Relaxed point defects in LiNbTeO6 (R3)

Each is one defect in a periodic cell, named by the atoms that it adds and removes. Nearby atoms may have rearranged, and its site needn't be the most stable one. Unless it was free, the lattice is the bulk crystal's, which may come from another functional.

One O vacancy (Li8Nb8O47Te8, charge +2), loosely relaxed in r2SCAN:
71
Lattice="-5.1268 -8.8799 0 -10.2536 0 0 -5.1268 -2.96 -8.9727" pbc="T T T"
O -15.898 -10.37 -7.818
O -10.754 -10.323 -7.817
O -13.841 -8.609 -7.813
O -8.697 -8.425 -7.778
O -16.412 -7.664 -7.821
O -11.274 -7.658 -7.806
O -13.374 -5.917 -7.811
O -11.289 -4.165 -7.811
O -6.206 -4.225 -7.834
O -8.676 -3.344 -7.821
O -13.871 -3.237 -7.777
Te -15.37 -8.891 -6.75
Te -10.267 -8.833 -6.736
Te -12.838 -4.448 -6.75
Te -7.614 -4.254 -6.589
Li -12.828 -7.388 -6.151
Li -10.301 -2.956 -6.116
Li -4.986 -2.892 -6.095
Li -7.692 -7.494 -5.939
O -14.428 -10.183 -5.666
O -9.302 -10.077 -5.661
O -14.745 -7.443 -5.651
O -9.615 -7.389 -5.651
O -6.849 -5.756 -5.749
O -16.903 -9.07 -5.638
O -11.821 -9.01 -5.625
O -11.912 -5.71 -5.642
O -14.403 -4.605 -5.635
O -9.227 -4.562 -5.638
O -12.197 -3.019 -5.643
O -6.872 -2.928 -5.569
Nb -12.829 -10.301 -4.469
Nb -15.351 -5.932 -4.5
Nb -10.299 -5.921 -4.497
Nb -12.813 -1.493 -4.507
O -11.305 -7.176 -3.352
O -6.19 -7.107 -3.384
O -13.484 -8.867 -3.336
O -8.232 -8.872 -3.332
O -13.818 -6.178 -3.302
O -8.757 -6.198 -3.283
O -5.66 -4.455 -3.294
O -10.812 -4.426 -3.317
O -8.706 -2.676 -3.31
O -3.603 -2.691 -3.345
O -11.279 -1.753 -3.281
O -6.161 -1.729 -3.276
Te -12.844 -7.464 -2.298
Te -7.702 -7.404 -2.267
Te -5.126 -2.96 -2.256
Te -10.257 -2.954 -2.248
Li -10.133 -5.948 -1.662
Li -5.154 -5.89 -1.581
Li -7.702 -1.553 -1.552
Li -2.558 -1.467 -1.628
O -11.925 -8.722 -1.184
O -6.75 -8.659 -1.173
O -12.062 -6.066 -1.187
O -7.062 -5.973 -1.167
O -9.244 -7.6 -1.137
O -14.354 -7.518 -1.131
O -9.362 -4.229 -1.146
O -4.155 -4.204 -1.12
O -11.852 -3.133 -1.111
O -6.671 -3.142 -1.141
O -4.464 -1.55 -1.14
O -9.623 -1.524 -1.133
Nb -12.711 -4.648 -0.179
Nb -5.166 -0.021 -0.052
Nb -5.141 -8.865 -0.03
Nb -7.699 -4.443 -0.036

One O vacancy (Li8Nb8O47Te8), loosely relaxed in r2SCAN:
71
Lattice="-5.1268 -8.8799 0 -10.2536 0 0 -5.1268 -2.96 -8.9727" pbc="T T T"
O -15.993 -10.264 -7.853
O -10.729 -10.284 -7.853
O -13.857 -8.589 -7.81
O -8.685 -8.46 -7.763
O -16.43 -7.577 -7.754
O -11.278 -7.642 -7.771
O -13.363 -5.888 -7.814
O -11.244 -4.133 -7.77
O -6.04 -4.094 -7.78
O -13.771 -3.195 -7.82
O -8.741 -3.12 -7.844
Te -7.742 -4.547 -6.876
Te -15.391 -8.854 -6.737
Te -10.257 -8.848 -6.73
Te -12.815 -4.421 -6.747
Li -12.805 -7.413 -6.051
Li -5.176 -2.972 -6.141
Li -10.273 -2.949 -6.138
Li -7.684 -7.462 -5.886
O -14.473 -10.17 -5.681
O -9.321 -10.137 -5.658
O -11.817 -9.092 -5.651
O -7.129 -3.118 -5.702
O -16.926 -9.045 -5.615
O -14.713 -7.454 -5.628
O -9.614 -7.41 -5.641
O -11.936 -5.707 -5.625
O -14.386 -4.57 -5.641
O -9.358 -4.552 -5.585
O -12.167 -3.002 -5.616
O -6.76 -5.782 -5.531
Nb -7.705 -1.592 -4.567
Nb -10.257 -5.854 -4.526
Nb -5.136 -5.901 -4.528
Nb -12.826 -1.491 -4.504
O -13.404 -8.966 -3.379
O -6.145 -1.812 -3.356
O -8.206 -8.857 -3.333
O -11.275 -7.169 -3.348
O -6.094 -7.127 -3.254
O -13.792 -6.211 -3.31
O -8.696 -6.185 -3.321
O -8.737 -2.742 -3.333
O -3.577 -2.68 -3.3
O -11.284 -1.769 -3.274
O -10.862 -4.479 -3.199
O -5.618 -4.453 -3.246
Te -12.826 -7.508 -2.357
Te -7.671 -7.382 -2.255
Te -10.268 -2.963 -2.226
Te -5.119 -2.948 -2.228
Li -10.189 -5.935 -1.739
Li -7.695 -1.504 -1.654
Li -5.11 -5.933 -1.646
Li -2.563 -1.448 -1.643
O -11.904 -8.716 -1.207
O -14.319 -7.552 -1.165
O -9.257 -7.543 -1.188
O -12.096 -6.047 -1.161
O -9.594 -1.529 -1.166
O -6.777 -8.66 -1.134
O -7.049 -5.946 -1.137
O -9.363 -4.234 -1.118
O -4.165 -4.193 -1.079
O -11.852 -3.095 -1.067
O -6.686 -3.105 -1.139
O -4.465 -1.528 -1.133
Nb -12.718 -4.637 -0.151
Nb -15.361 -8.869 -0.027
Nb -10.253 -8.824 -0.02
Nb -7.694 -4.424 -0.01

One O vacancy (Li19Nb19O113Te19, charge +1, atomic moments summing to 0.8 μB), loosely relaxed in r2SCAN:
170
Lattice="0 0 -13.459 7.6902 10.3599 4.4863 12.817 -1.48 -4.4863" pbc="T T T"
O 12.255 0.008 -16.738
Te 12.816 1.489 -15.7
Li 15.387 2.96 -15.061
O 8.607 0.213 -14.602
O 13.735 0.208 -14.599
O 11.264 1.332 -14.587
O 13.472 2.915 -14.601
O 16.302 4.646 -14.607
Nb 5.132 0.012 -13.479
Nb 10.255 0.001 -13.474
Nb 12.818 4.445 -13.48
O 6.682 -0.281 -12.285
O 11.813 -0.28 -12.271
O 4.599 1.499 -12.292
O 9.715 1.487 -12.287
O 14.847 1.491 -12.287
O 11.798 3.25 -12.284
O 6.679 3.264 -12.287
O 9.251 4.173 -12.284
O 14.366 4.17 -12.289
O 17.412 5.924 -12.274
O 12.263 5.96 -12.311
O 14.349 7.683 -12.298
O 19.482 7.674 -12.271
O 16.928 8.603 -12.277
Te 5.134 2.97 -11.221
Te 10.249 2.962 -11.226
Te 15.381 2.965 -11.224
Te 12.818 7.415 -11.225
Te 17.941 7.402 -11.211
Li 0 0 -10.573
Li 5.126 0.005 -10.592
Li 10.255 -0.008 -10.589
Li 12.814 4.448 -10.592
Li 7.703 4.467 -10.59
Li 15.384 8.887 -10.584
Li 10.254 8.818 -10.352
O 8.337 -0.054 -10.119
O 13.495 -0.064 -10.081
O 3.213 -0.047 -10.112
O 6.044 1.687 -10.127
O 11.163 1.684 -10.126
O 3.577 2.809 -10.109
O 8.689 2.814 -10.121
O 13.81 2.81 -10.131
O 5.786 4.4 -10.122
O 10.903 4.387 -10.115
O 16.027 4.391 -10.118
O 13.736 6.127 -10.134
O 8.631 6.166 -10.145
O 11.274 7.236 -10.118
O 6.135 7.255 -10.119
O 16.38 7.251 -10.112
O 13.47 8.836 -10.122
O 18.592 8.827 -10.104
Nb 2.562 1.486 -8.999
Nb 7.691 1.482 -8.998
Nb 12.805 1.495 -9.002
Nb 5.132 5.925 -8.987
Nb 10.262 5.908 -8.986
Nb 15.374 5.92 -8.993
O 1.555 0.277 -7.788
O 6.666 0.27 -7.805
O 11.806 0.261 -7.805
O 4.102 1.192 -7.768
O 9.248 1.198 -7.808
O 14.361 1.264 -7.801
O 7.152 2.963 -7.802
O 12.262 2.967 -7.798
O 4.111 4.718 -7.8
O 9.231 4.715 -7.81
O 14.357 4.711 -7.8
O 6.689 5.645 -7.8
O 11.807 5.648 -7.787
O 16.934 5.64 -7.8
O 9.725 7.416 -7.815
O 14.839 7.402 -7.795
O 11.804 9.161 -7.788
O 16.931 9.151 -7.795
O 9.234 10.089 -7.793
Te 10.25 -0.021 -6.759
Te 0.016 0.008 -6.722
Te 5.129 -0.005 -6.73
Te 7.69 4.435 -6.736
Te 12.815 4.437 -6.732
Te 10.252 8.887 -6.738
Te 15.382 8.88 -6.739
Li 2.572 1.491 -6.133
Li 7.682 1.476 -6.114
Li 12.802 1.491 -6.137
Li 5.128 5.922 -6.095
Li 10.261 5.918 -6.103
Li 15.382 5.914 -6.109
O 8.612 3.15 -5.652
O 11.146 -1.287 -5.63
O 3.533 -0.162 -5.58
O 8.688 -0.15 -5.643
O 13.766 -0.111 -5.585
O 5.77 1.421 -5.63
O 10.906 1.403 -5.647
O 3.476 3.169 -5.63
O 13.734 3.159 -5.633
O 6.135 4.291 -5.633
O 11.252 4.275 -5.629
O 16.386 4.28 -5.631
O 8.35 5.867 -5.632
O 13.467 5.869 -5.63
O 6.045 7.608 -5.614
O 11.167 7.607 -5.633
O 16.292 7.6 -5.635
O 8.695 8.724 -5.625
O 13.816 8.728 -5.627
O 18.963 8.723 -5.622
Nb 12.791 -1.456 -4.487
Nb 10.26 2.905 -4.539
Nb 5.126 2.961 -4.508
Nb 15.372 2.98 -4.488
Nb 7.694 7.39 -4.512
Nb 12.818 7.405 -4.526
Nb 17.941 7.392 -4.519
O 9.643 4.387 -3.35
O 7.152 0.008 -3.313
O 4.149 1.743 -3.307
O 9.244 1.727 -3.32
O 14.363 1.754 -3.306
O 6.696 2.693 -3.32
O 11.802 2.682 -3.316
O 4.591 4.44 -3.308
O 14.84 4.45 -3.311
O 11.797 6.149 -3.348
O 6.68 6.188 -3.316
O 16.932 6.186 -3.316
O 9.274 7.119 -3.302
O 14.363 7.117 -3.309
O 7.201 8.86 -3.264
O 12.262 8.865 -3.283
O 17.388 8.875 -3.327
Te 7.692 1.485 -2.256
Te 10.242 5.824 -2.332
Te 5.129 5.92 -2.254
Te 2.564 1.519 -2.216
Te 15.39 5.924 -2.246
Li 12.904 7.378 -1.694
Li 10.252 2.926 -1.627
Li 5.144 2.972 -1.616
Li 7.702 7.407 -1.618
Li 17.938 7.395 -1.619
O 8.346 2.92 -1.152
O 11.167 4.609 -1.183
O 11.002 7.265 -1.183
O 3.457 0.145 -1.12
O 6.13 1.336 -1.146
O 3.23 2.902 -1.129
O 6.056 4.657 -1.147
O 8.743 5.79 -1.141
O 13.826 5.762 -1.148
O 5.78 7.349 -1.15
O 16.03 7.355 -1.146
O 8.66 9.114 -1.091
O 13.716 9.078 -1.137
Nb 10.369 8.675 -0.168
Nb 7.703 4.444 -0.027
Nb 15.392 8.892 -0.018
O 7.215 5.978 1.139
O 4.115 4.166 1.177
O 9.263 7.844 1.204
O 6.683 8.63 1.174
O 11.787 8.666 1.176
Te 7.691 7.441 2.241
O 8.336 8.873 3.337

One O vacancy (Li8Nb8O47Te8, charge +2), loosely relaxed in HSE06:
71
Lattice="-5.1268 -8.8799 0 -10.2536 0 0 -5.1268 -2.96 -8.9727" pbc="T T T"
O -15.86 -10.373 -7.824
O -10.716 -10.323 -7.822
O -13.855 -8.576 -7.815
O -8.713 -8.391 -7.787
O -16.43 -7.697 -7.826
O -11.29 -7.687 -7.813
O -13.337 -5.918 -7.817
O -6.228 -4.195 -7.838
O -11.307 -4.132 -7.815
O -8.699 -3.395 -7.824
O -13.888 -3.268 -7.782
Te -15.367 -8.894 -6.742
Te -10.261 -8.832 -6.733
Te -12.837 -4.451 -6.745
Te -7.62 -4.246 -6.575
Li -12.827 -7.388 -6.139
Li -10.302 -2.957 -6.103
Li -4.982 -2.89 -6.079
Li -7.696 -7.495 -5.926
O -6.841 -5.746 -5.769
O -14.415 -10.171 -5.669
O -9.286 -10.064 -5.666
O -14.765 -7.438 -5.654
O -16.903 -9.089 -5.647
O -11.81 -9.027 -5.626
O -9.634 -7.386 -5.65
O -11.896 -5.696 -5.643
O -14.398 -4.625 -5.641
O -9.222 -4.578 -5.635
O -12.217 -3.014 -5.646
O -6.885 -2.918 -5.567
Nb -12.83 -10.302 -4.463
Nb -15.351 -5.932 -4.499
Nb -10.297 -5.919 -4.493
Nb -12.813 -1.493 -4.502
O -11.322 -7.14 -3.354
O -6.208 -7.073 -3.388
O -3.617 -2.657 -3.351
O -13.451 -8.867 -3.342
O -8.195 -8.873 -3.339
O -13.838 -6.207 -3.308
O -8.774 -6.229 -3.286
O -5.627 -4.455 -3.302
O -10.781 -4.429 -3.315
O -8.726 -2.644 -3.309
O -11.301 -1.784 -3.285
O -6.18 -1.751 -3.28
Te -12.844 -7.464 -2.293
Te -7.701 -7.407 -2.263
Te -5.128 -2.956 -2.259
Te -10.258 -2.952 -2.241
Li -10.132 -5.949 -1.648
Li -5.157 -5.891 -1.572
Li -2.557 -1.467 -1.612
Li -7.702 -1.553 -1.537
O -11.909 -8.707 -1.185
O -6.736 -8.644 -1.174
O -12.085 -6.06 -1.186
O -7.082 -5.97 -1.171
O -9.24 -7.62 -1.142
O -14.347 -7.534 -1.13
O -9.347 -4.217 -1.149
O -4.144 -4.192 -1.135
O -11.845 -3.151 -1.105
O -6.666 -3.16 -1.147
O -9.643 -1.518 -1.133
O -4.484 -1.547 -1.145
Nb -12.716 -4.645 -0.177
Nb -5.142 -8.868 -0.022
Nb -7.697 -4.442 -0.031
Nb -5.16 -0.025 -0.048

One O vacancy (Li8Nb8O47Te8, charge +1, atomic moments summing to 0.8 μB), relaxed in HSE06:
71
Lattice="-5.1268 -8.8799 0 -10.2536 0 0 -5.1268 -2.96 -8.9727" pbc="T T T"
O -15.917 -10.312 -7.848
O -10.703 -10.302 -7.847
O -13.864 -8.565 -7.812
O -8.709 -8.413 -7.783
O -11.29 -7.68 -7.795
O -16.439 -7.64 -7.796
O -13.33 -5.902 -7.822
O -11.278 -4.119 -7.796
O -6.122 -4.121 -7.806
O -13.831 -3.244 -7.811
O -8.73 -3.223 -7.824
Te -15.385 -8.867 -6.742
Te -10.257 -8.844 -6.731
Te -12.825 -4.436 -6.747
Te -7.689 -4.406 -6.711
Li -12.817 -7.406 -6.088
Li -10.287 -2.942 -6.119
Li -5.093 -2.936 -6.104
Li -7.69 -7.477 -5.852
O -14.443 -10.154 -5.677
O -9.297 -10.1 -5.667
O -16.915 -9.076 -5.636
O -11.807 -9.077 -5.642
O -14.749 -7.443 -5.642
O -9.633 -7.4 -5.646
O -6.784 -5.763 -5.617
O -11.909 -5.697 -5.638
O -14.389 -4.611 -5.646
O -9.301 -4.566 -5.596
O -12.2 -3.008 -5.634
O -7.031 -3.025 -5.635
Nb -15.374 -5.915 -4.513
Nb -10.278 -5.89 -4.508
Nb -12.82 -1.495 -4.5
Nb -7.707 -1.508 -4.51
O -13.407 -8.918 -3.367
O -11.303 -7.14 -3.351
O -8.182 -8.862 -3.347
O -6.15 -7.09 -3.316
O -13.821 -6.223 -3.318
O -8.738 -6.222 -3.316
O -5.602 -4.452 -3.279
O -8.742 -2.682 -3.33
O -3.605 -2.653 -3.326
O -11.302 -1.797 -3.283
O -6.169 -1.799 -3.324
O -10.811 -4.461 -3.25
Te -12.836 -7.487 -2.329
Te -7.686 -7.395 -2.259
Te -10.264 -2.962 -2.23
Te -5.122 -2.951 -2.24
Li -10.16 -5.939 -1.698
Li -5.136 -5.916 -1.612
Li -7.697 -1.526 -1.579
Li -2.558 -1.461 -1.616
O -11.9 -8.704 -1.201
O -6.752 -8.65 -1.157
O -14.332 -7.554 -1.157
O -9.248 -7.591 -1.172
O -12.105 -6.053 -1.178
O -7.077 -5.957 -1.155
O -9.627 -1.522 -1.158
O -9.344 -4.219 -1.137
O -4.144 -4.186 -1.111
O -11.844 -3.131 -1.08
O -6.672 -3.142 -1.145
O -4.482 -1.533 -1.138
Nb -12.716 -4.647 -0.165
Nb -15.379 -8.87 -0.023
Nb -10.271 -8.863 -0.031
Nb -7.694 -4.436 -0.016

One O vacancy (Li8Nb8O47Te8), loosely relaxed in HSE06:
71
Lattice="-5.1268 -8.8799 0 -10.2536 0 0 -5.1268 -2.96 -8.9727" pbc="T T T"
O -15.966 -10.268 -7.858
O -10.691 -10.283 -7.858
O -13.871 -8.56 -7.813
O -8.702 -8.418 -7.771
O -11.293 -7.669 -7.776
O -16.447 -7.6 -7.761
O -13.329 -5.89 -7.822
O -11.258 -4.108 -7.772
O -6.066 -4.059 -7.785
O -13.789 -3.223 -7.826
O -8.758 -3.147 -7.844
Te -7.739 -4.526 -6.845
Te -15.394 -8.854 -6.738
Te -10.253 -8.846 -6.728
Te -12.816 -4.424 -6.745
Li -5.17 -2.973 -6.136
Li -10.279 -2.947 -6.125
Li -12.805 -7.416 -6.036
Li -7.682 -7.463 -5.863
O -14.46 -10.155 -5.686
O -9.304 -10.118 -5.662
O -11.807 -9.113 -5.654
O -14.387 -4.596 -5.655
O -7.137 -3.104 -5.692
O -16.921 -9.061 -5.62
O -14.731 -7.452 -5.632
O -9.63 -7.406 -5.642
O -11.924 -5.696 -5.628
O -9.362 -4.566 -5.579
O -12.191 -2.999 -5.621
O -6.742 -5.775 -5.53
Nb -7.709 -1.582 -4.555
Nb -10.258 -5.854 -4.522
Nb -5.138 -5.906 -4.526
Nb -12.825 -1.491 -4.498
O -13.378 -8.964 -3.383
O -6.165 -1.841 -3.36
O -8.173 -8.858 -3.338
O -11.288 -7.142 -3.345
O -6.106 -7.1 -3.255
O -13.807 -6.238 -3.316
O -8.713 -6.21 -3.326
O -5.583 -4.454 -3.255
O -8.753 -2.711 -3.339
O -3.593 -2.648 -3.306
O -11.302 -1.798 -3.279
O -10.836 -4.482 -3.199
Te -12.827 -7.51 -2.354
Te -7.673 -7.383 -2.253
Te -10.269 -2.966 -2.222
Te -5.119 -2.948 -2.227
Li -10.186 -5.937 -1.729
Li -5.113 -5.934 -1.649
Li -7.696 -1.507 -1.639
Li -2.563 -1.45 -1.634
O -11.896 -8.704 -1.209
O -14.314 -7.568 -1.17
O -9.252 -7.566 -1.189
O -12.118 -6.046 -1.163
O -9.616 -1.525 -1.169
O -6.763 -8.647 -1.139
O -7.07 -5.944 -1.14
O -9.345 -4.219 -1.124
O -4.146 -4.178 -1.09
O -11.841 -3.112 -1.058
O -6.677 -3.127 -1.143
O -4.484 -1.526 -1.134
Nb -12.715 -4.644 -0.158
Nb -15.362 -8.87 -0.022
Nb -10.251 -8.828 -0.013
Nb -7.693 -4.427 -0.005
